Relaxed structures from a DFT study of the Ga vacancy at the Ga core of the 90° Shockley partial in GaAs (F-43m)

They can include metastable forms and reference structures, such as a clean host or a free molecule. Learned potentials proposed many of the starting structures, and made any amorphous part.

The defect in the dipole's cell (As288Ga287, charge +1), relaxed in r2SCAN:
575
Lattice="19.6274 -19.6999 0.0151 21.968 19.6999 -0.0305 0 0 16.0337" pbc="T T T"
As 20.463 -16.823 0.011
Ga 22.756 -15.99 0.012
As 15.687 -13.536 0.013
As 22.64 -13.537 0.012
Ga 18.008 -12.71 0.014
Ga 24.925 -12.687 0.013
As 10.98 -10.264 0.021
As 17.97 -10.25 0.011
As 24.887 -10.241 0.008
Ga 13.309 -9.413 0.01
Ga 20.29 -9.434 0.008
Ga 27.188 -9.431 0.002
As 20.318 -6.975 0.006
As 27.202 -6.983 0.004
As 13.338 -6.935 0.002
Ga 22.636 -6.152 0.004
Ga 29.505 -6.191 0.019
Ga 8.647 -6.083 0.009
Ga 15.686 -6.135 0.009
As 15.782 -3.675 0.015
As 22.747 -3.692 0
As 29.561 -3.734 0.01
Ga 3.835 -2.88 0.005
Ga 18.142 -2.873 0.006
Ga 25.067 -2.862 -0.006
As 3.485 -0.426 0.043
As 18.414 -0.422 0.033
Ga 1.135 0.421 0.007
Ga 20.767 0.418 0.003
Ga 8.331 0.525 0.042
As 35.455 2.823 0.002
As 21.096 2.864 -0.003
Ga 23.438 3.705 -0.007
Ga 37.769 3.708 -0.011
Ga 9.955 3.807 0.029
As 16.647 6.128 -0.002
As 30.596 6.098 0.028
As 23.565 6.161 -0.004
Ga 32.937 6.947 -0.002
Ga 18.952 6.954 -0.007
Ga 25.901 6.977 0
As 12.139 9.436 -0.012
As 19.003 9.411 0
As 25.953 9.443 -0.004
Ga 14.435 10.219 0.025
Ga 21.304 10.248 -0.009
Ga 28.284 10.272 0.008
As 21.283 12.708 -0.012
As 28.286 12.748 -0.01
Ga 16.696 13.47 -0.011
Ga 23.588 13.534 -0.017
As 23.493 15.993 -0.026
Ga 18.863 16.8 -0.022
Ga 30.579 3.613 0.082
As 14.41 12.657 0.067
Ga 31.875 -3.011 0.214
As 32.436 -0.622 0.721
As 34.732 -0.615 1.739
As 12.166 -3.552 1.95
As 28.778 -0.473 1.943
Ga 24.284 0.425 1.93
As 10.929 2.701 1.944
As 17.003 -16.819 2.01
Ga 19.308 -15.986 2.014
As 19.182 -13.535 2.013
As 26.075 -13.518 2.005
Ga 14.474 -12.751 2.017
Ga 21.486 -12.714 2.012
As 14.465 -10.269 2.014
As 21.444 -10.26 2.008
As 28.313 -10.254 2.003
Ga 30.618 -9.494 2.003
Ga 9.812 -9.41 2.026
Ga 16.799 -9.435 2.016
Ga 23.746 -9.434 2.01
As 30.607 -7.069 2.008
As 16.831 -6.965 2.019
As 23.768 -6.981 2.005
As 9.825 -6.92 2.016
Ga 19.168 -6.154 2.011
Ga 26.071 -6.17 2.003
Ga 12.155 -6.04 1.982
As 5.052 -3.681 2.014
As 19.278 -3.694 2.013
As 26.159 -3.714 1.996
Ga 35.112 -3.034 2.006
Ga 7.389 -2.853 2.027
Ga 21.616 -2.864 1.998
Ga 28.464 -2.929 2.01
Ga 14.565 -2.82 1.987
As 7.112 -0.383 1.993
As 14.748 -0.361 1.97
As 21.917 -0.414 1.981
Ga 4.68 0.434 1.998
Ga 17.189 0.417 1.988
Ga 39.303 0.43 1.969
As 4.286 2.876 1.999
As 17.612 2.851 1.992
As 24.607 2.869 1.983
Ga 34.159 3.567 2.007
Ga 6.551 3.736 1.968
Ga 19.945 3.681 1.99
Ga 26.988 3.665 1.993
Ga 13.051 3.792 1.985
As 20.088 6.138 1.997
As 27.073 6.133 1.997
As 34.102 6.066 1.994
As 13.243 6.217 1.996
Ga 29.426 6.933 2.037
Ga 8.73 7.014 1.972
Ga 15.543 6.969 2.005
Ga 22.405 6.975 1.996
As 15.574 9.411 2.022
As 22.461 9.435 1.997
As 29.457 9.42 2.012
Ga 17.863 10.234 2.004
Ga 24.779 10.262 1.996
As 17.837 12.685 2.004
As 24.768 12.725 1.989
Ga 20.123 13.521 1.993
Ga 27.09 13.554 1.992
As 20.023 15.977 1.981
Ga 22.307 16.813 1.976
As 22.002 19.273 1.979
Ga 32.894 -6.295 2.115
As 31.705 2.77 2.135
As 32.857 -3.865 2.239
Ga 31.027 0.397 2.447
As 11.145 -0.225 3.744
As 38.1 -0.43 3.911
Ga 27.626 0.404 3.896
Ga 35.71 0.414 3.877
Ga 9.986 3.806 3.855
As 20.471 -16.827 4.014
Ga 22.76 -15.993 4.015
As 15.683 -13.548 4.015
As 22.635 -13.544 4.015
Ga 18.006 -12.721 4.014
Ga 24.924 -12.721 4.01
As 10.978 -10.276 4.025
As 17.973 -10.262 4.012
As 24.873 -10.275 4.011
Ga 27.165 -9.469 4.005
Ga 13.301 -9.401 4.01
Ga 20.292 -9.442 4.011
As 20.323 -6.985 4.006
As 27.158 -7.037 4.008
As 13.316 -6.912 3.995
Ga 29.467 -6.326 4.011
Ga 22.636 -6.156 4.005
Ga 8.654 -6.07 4.026
Ga 15.664 -6.103 4.014
As 29.457 -3.913 3.999
As 36.249 -3.764 4.028
As 22.746 -3.7 3.996
As 8.663 -3.577 4.026
As 15.732 -3.628 4.014
Ga 3.821 -2.888 4.01
Ga 18.11 -2.852 4.003
Ga 25.06 -2.875 3.993
Ga 11.056 -2.684 4.01
As 3.532 -0.425 3.989
As 18.346 -0.4 4.002
As 25.32 -0.422 3.964
Ga 1.186 0.422 3.985
Ga 20.747 0.418 3.98
Ga 13.659 0.488 4.009
Ga 7.895 0.612 4.041
As 28.133 2.826 4.019
As 14.196 2.909 3.965
As 21.094 2.863 3.986
As 35.426 2.855 3.994
As 7.68 3.013 4.018
Ga 16.519 3.681 4.004
Ga 23.441 3.693 3.984
Ga 37.768 3.695 3.976
As 16.652 6.137 4.011
As 9.853 6.233 3.988
As 23.567 6.153 3.993
Ga 32.937 6.932 4.007
Ga 12.136 7.033 3.997
Ga 18.957 6.956 4.003
Ga 25.903 6.972 3.997
As 19.005 9.411 4.004
As 25.954 9.441 3.997
As 12.13 9.458 4.01
Ga 14.441 10.2 4.035
Ga 21.304 10.248 4.002
Ga 28.286 10.271 4.009
As 21.281 12.706 3.996
As 28.291 12.752 3.997
Ga 16.696 13.485 4.015
Ga 23.586 13.53 3.992
As 23.485 15.987 3.981
Ga 18.867 16.817 3.977
Ga 30.562 3.605 4.129
As 30.589 6.09 4.07
As 14.428 12.629 4.077
Ga 31.667 -3.037 4.242
As 31.144 -0.634 4.77
As 28.836 -0.618 5.757
As 34.789 -0.479 5.925
Ga 39.283 0.42 5.922
Ga 10.874 0.601 5.934
As 16.98 -16.827 6.012
Ga 19.294 -15.998 6.015
As 19.172 -13.544 6.019
As 26.062 -13.508 6.028
Ga 14.513 -12.712 6.02
Ga 21.478 -12.724 6.02
As 21.436 -10.269 6.017
As 14.486 -10.245 6.008
As 28.31 -10.243 6.014
Ga 30.613 -9.471 6.032
Ga 9.812 -9.422 6.032
Ga 16.815 -9.425 6.011
Ga 23.736 -9.444 6.012
As 16.846 -6.963 5.999
As 23.754 -6.993 6.011
As 30.606 -7.042 6.039
As 9.821 -6.934 6.03
Ga 26.056 -6.195 6.011
Ga 12.162 -6.078 6.017
Ga 19.179 -6.15 6.004
As 5.018 -3.705 6.02
As 19.29 -3.692 5.988
As 26.118 -3.75 6.008
As 12.197 -3.59 6.012
Ga 28.419 -3.022 5.983
Ga 7.34 -2.88 6.005
Ga 21.626 -2.864 5.995
Ga 35.089 -2.942 6.016
Ga 14.588 -2.773 6.042
As 6.957 -0.414 6.04
As 21.91 -0.413 5.973
Ga 4.598 0.429 6.003
Ga 17.2 0.427 6.026
Ga 24.248 0.436 5.973
As 4.269 2.877 6.009
As 17.65 2.863 6.001
As 24.585 2.878 5.995
As 10.95 3.017 5.989
Ga 19.975 3.684 5.995
Ga 26.95 3.69 5.993
Ga 34.24 3.684 6.037
Ga 6.527 3.751 6.037
Ga 13.253 3.786 6.014
As 20.103 6.144 6.004
As 27.059 6.15 6.008
As 34.156 6.145 6.01
As 13.256 6.217 6.003
Ga 8.715 7.022 5.989
Ga 15.559 6.982 6.022
Ga 22.417 6.972 6
Ga 29.408 6.956 6.046
As 15.579 9.42 6.039
As 22.464 9.432 6.004
As 29.448 9.431 6.021
Ga 17.874 10.231 6.01
Ga 24.78 10.251 6.003
As 17.85 12.676 6.008
As 24.758 12.713 5.998
Ga 20.129 13.533 5.999
Ga 27.076 13.532 5.999
As 20.027 15.991 5.986
Ga 22.314 16.824 5.985
As 22.022 19.285 5.952
Ga 32.903 -6.283 6.091
As 14.759 -0.306 6.104
As 31.908 2.822 6.149
As 32.872 -3.849 6.17
Ga 32.556 0.442 6.455
As 10.177 -0.466 7.946
As 25.46 -0.415 7.923
Ga 27.864 0.419 7.89
Ga 35.952 0.389 7.88
As 20.456 -16.829 8.021
Ga 22.742 -15.996 8.029
As 15.689 -13.539 8.027
As 22.634 -13.54 8.024
Ga 18.011 -12.714 8.027
Ga 24.914 -12.682 8.021
As 10.98 -10.27 8.039
As 17.973 -10.253 8.02
As 24.883 -10.236 8.018
Ga 13.314 -9.434 8.016
Ga 20.291 -9.434 8.02
Ga 27.181 -9.419 8.012
As 13.352 -6.962 7.993
As 20.32 -6.974 8.014
As 27.198 -6.974 8.018
Ga 8.598 -6.152 8.037
Ga 29.504 -6.188 8.034
Ga 15.695 -6.142 8.004
Ga 22.636 -6.149 8.014
As 36.243 -3.786 8.004
As 8.517 -3.693 8.042
As 15.81 -3.68 7.983
As 22.746 -3.687 8.005
As 29.56 -3.731 8.027
Ga 3.835 -2.873 8.034
Ga 10.849 -2.873 7.966
Ga 18.168 -2.866 7.998
Ga 25.065 -2.859 8.004
As 3.549 -0.411 8.05
As 18.469 -0.418 7.959
As 38.26 -0.433 7.964
Ga 1.177 0.418 8.009
Ga 20.801 0.422 7.969
As 35.458 2.823 8.019
As 7.649 2.914 8.032
As 21.111 2.868 8
As 28.164 2.855 7.977
As 14.363 3.02 8.025
Ga 23.446 3.704 8.001
Ga 37.774 3.704 8.004
Ga 9.887 3.826 8.014
Ga 16.642 3.766 8.019
As 30.593 6.095 8.045
As 9.842 6.247 7.997
As 16.709 6.199 8.024
As 23.566 6.159 8.009
Ga 32.935 6.942 8.016
Ga 12.142 7.014 8.011
Ga 19.002 6.999 8.014
Ga 25.898 6.968 8.015
As 12.135 9.439 8.011
As 19.026 9.445 8.018
As 25.941 9.429 8.013
Ga 14.435 10.222 8.045
Ga 28.268 10.243 8.027
Ga 21.323 10.269 8.009
As 21.292 12.725 8.006
As 28.247 12.709 8.014
Ga 16.699 13.473 8.006
Ga 23.596 13.544 8.004
As 23.496 16.002 7.994
Ga 18.87 16.802 7.995
Ga 7.912 0.461 8.116
Ga 30.575 3.611 8.098
As 14.411 12.659 8.085
Ga 31.876 -3.01 8.23
Ga 13.855 0.641 8.262
As 32.436 -0.621 8.74
Ga 11.683 0.647 9.447
As 34.735 -0.613 9.755
As 12.264 -3.613 9.903
Ga 24.287 0.428 9.94
As 17.006 -16.819 10.028
Ga 19.312 -15.988 10.034
As 19.182 -13.535 10.03
As 26.049 -13.497 10.018
Ga 14.477 -12.757 10.033
Ga 21.487 -12.715 10.031
As 14.47 -10.277 10.026
As 21.442 -10.259 10.025
As 28.302 -10.229 10.016
Ga 30.613 -9.485 10.023
Ga 9.816 -9.411 10.048
Ga 16.803 -9.44 10.026
Ga 23.742 -9.43 10.025
As 30.606 -7.061 10.026
As 16.839 -6.971 10.021
As 23.763 -6.976 10.02
As 9.834 -6.921 10.035
Ga 19.174 -6.153 10.02
Ga 26.066 -6.163 10.019
Ga 12.187 -6.092 9.974
As 5.042 -3.678 10.046
As 19.292 -3.691 10.014
As 26.151 -3.706 10.012
Ga 35.113 -3.032 10.024
Ga 21.627 -2.858 10.008
Ga 28.458 -2.926 10.026
Ga 14.693 -2.822 9.982
As 28.766 -0.469 9.959
As 15.211 -0.406 10.009
As 21.925 -0.407 9.98
Ga 17.492 0.415 10.014
Ga 39.328 0.432 9.984
As 4.246 2.869 10.021
As 17.709 2.872 10.017
As 24.608 2.873 10
As 10.98 2.96 9.976
Ga 34.16 3.566 10.023
Ga 20.008 3.702 10.016
Ga 26.987 3.666 10.011
Ga 6.488 3.765 10.008
Ga 13.222 3.847 9.999
As 27.074 6.134 10.015
As 34.102 6.064 10.011
As 20.122 6.156 10.017
As 13.274 6.262 10.027
Ga 8.696 7.047 9.988
Ga 15.578 7.002 10.028
Ga 22.428 6.988 10.017
As 15.587 9.436 10.043
As 22.471 9.446 10.016
As 29.459 9.419 10.031
Ga 17.878 10.251 10.024
Ga 24.786 10.268 10.017
As 17.844 12.699 10.023
As 24.769 12.73 10.012
Ga 20.131 13.532 10.013
Ga 27.087 13.559 10.021
As 20.03 15.986 10
Ga 22.314 16.822 9.999
As 22.04 19.284 9.997
Ga 32.894 -6.292 10.133
Ga 7.36 -2.809 10.08
Ga 4.673 0.425 10.088
Ga 29.426 6.932 10.056
As 7.043 -0.35 10.227
As 31.702 2.769 10.152
As 32.858 -3.862 10.257
Ga 31.019 0.397 10.462
As 11.834 -0.395 11.663
Ga 11.208 -2.775 11.946
As 38.109 -0.427 11.922
Ga 27.616 0.405 11.918
Ga 35.715 0.416 11.89
As 20.465 -16.826 12.043
As 15.684 -13.545 12.035
As 22.631 -13.544 12.038
Ga 18.007 -12.718 12.032
Ga 24.916 -12.711 12.037
As 10.983 -10.277 12.045
As 17.972 -10.258 12.031
As 24.867 -10.266 12.03
Ga 27.158 -9.46 12.027
Ga 13.31 -9.412 12.025
Ga 20.291 -9.438 12.029
As 20.319 -6.979 12.026
As 27.154 -7.029 12.025
As 13.335 -6.929 12.007
Ga 29.464 -6.321 12.029
Ga 22.633 -6.152 12.025
Ga 15.686 -6.13 12.027
Ga 8.684 -6.015 12.041
As 29.453 -3.908 12.015
As 36.25 -3.761 12.046
As 15.789 -3.665 12.024
As 22.739 -3.694 12.018
As 8.721 -3.505 12.043
Ga 3.82 -2.874 12.045
Ga 18.159 -2.859 12.023
Ga 25.055 -2.871 12.015
As 25.306 -0.417 11.989
Ga 1.194 0.423 12.034
Ga 14.106 0.396 12.008
Ga 20.84 0.42 12.03
As 28.129 2.827 12.039
As 14.281 2.875 11.975
As 21.124 2.87 12.023
As 35.429 2.856 12.01
As 7.587 2.985 12.012
Ga 16.568 3.693 12.009
Ga 23.46 3.702 12.013
Ga 37.771 3.698 11.995
Ga 9.84 3.849 11.975
As 16.678 6.146 12.027
As 23.581 6.163 12.017
As 9.842 6.271 11.974
Ga 32.938 6.931 12.025
Ga 12.134 7.046 12.021
Ga 18.976 6.967 12.019
Ga 25.914 6.984 12.018
As 19.014 9.419 12.022
As 12.129 9.468 12.027
As 25.967 9.454 12.017
Ga 21.312 10.255 12.02
Ga 28.3 10.292 12.026
As 21.285 12.712 12.017
As 28.317 12.779 12.015
Ga 16.697 13.488 12.034
Ga 23.589 13.536 12.015
As 23.486 15.993 12.006
Ga 18.868 16.82 11.996
Ga 22.753 -15.995 12.05
As 3.536 -0.412 12.079
As 18.491 -0.413 12.07
Ga 30.559 3.605 12.148
As 30.589 6.091 12.089
Ga 14.442 10.207 12.055
As 14.429 12.635 12.095
Ga 31.665 -3.035 12.259
Ga 8.173 0.606 12.278
As 31.139 -0.633 12.785
Ga 10.421 0.609 13.32
As 28.832 -0.618 13.775
As 34.789 -0.477 13.937
Ga 39.271 0.421 13.942
As 10.902 2.97 13.944
As 16.979 -16.825 14.035
Ga 19.292 -15.994 14.041
As 19.171 -13.54 14.042
As 26.062 -13.495 14.05
Ga 14.512 -12.706 14.041
Ga 21.479 -12.72 14.042
As 21.434 -10.265 14.038
As 14.484 -10.238 14.035
As 28.311 -10.241 14.029
Ga 30.612 -9.465 14.05
Ga 9.817 -9.407 14.047
Ga 16.815 -9.424 14.036
Ga 23.736 -9.443 14.036
As 16.844 -6.962 14.033
As 23.751 -6.992 14.032
As 9.84 -6.915 14.039
Ga 19.177 -6.151 14.033
Ga 26.055 -6.196 14.033
Ga 12.187 -6.081 14.026
As 26.115 -3.75 14.028
As 5.052 -3.684 14.032
As 19.29 -3.693 14.033
As 12.252 -3.603 14.024
Ga 28.416 -3.022 14.002
Ga 21.627 -2.864 14.029
Ga 35.087 -2.941 14.032
Ga 7.368 -2.796 14.039
Ga 14.64 -2.83 14.041
As 21.924 -0.414 14.047
Ga 24.257 0.437 14.02
As 4.277 2.878 14.041
As 17.648 2.859 14.028
As 24.591 2.88 14.027
Ga 13.179 3.747 13.953
Ga 19.974 3.687 14.024
Ga 26.955 3.695 14.018
Ga 6.533 3.768 14.038
As 20.103 6.144 14.025
As 34.158 6.146 14.027
As 13.247 6.189 14.002
As 27.065 6.156 14.03
Ga 8.718 7.024 14.004
Ga 15.544 6.967 14.028
Ga 22.419 6.976 14.021
As 22.468 9.435 14.022
As 29.456 9.443 14.038
Ga 17.868 10.223 14.026
Ga 24.786 10.26 14.021
As 17.846 12.669 14.026
As 24.772 12.723 14.015
Ga 20.125 13.528 14.017
Ga 27.092 13.556 14.014
As 20.022 15.987 14.005
Ga 22.306 16.822 14.005
As 22 19.282 13.977
As 30.605 -7.037 14.055
Ga 32.902 -6.28 14.108
As 14.919 -0.381 14.14
Ga 4.631 0.429 14.111
Ga 17.307 0.419 14.072
Ga 34.241 3.685 14.053
Ga 29.412 6.965 14.066
As 15.575 9.408 14.055
As 32.871 -3.847 14.186
As 6.971 -0.366 14.184
As 31.908 2.823 14.165
Ga 32.554 0.443 14.468
As 10.865 -0.217 15.649
Ga 10.954 -2.68 15.949
Ga 27.873 0.418 15.912
Ga 35.943 0.389 15.896
As 36.239 -3.789 16.02
As 8.614 -3.602 16.031
As 25.473 -0.419 15.955
As 38.246 -0.435 15.981
Ga 13.522 0.539 16.01
As 7.703 2.927 16.016
As 14.162 2.931 16.017
As 28.17 2.855 15.997
Ga 16.503 3.671 16.02
As 9.859 6.233 15.997
Ga 12.144 7.011 16.013
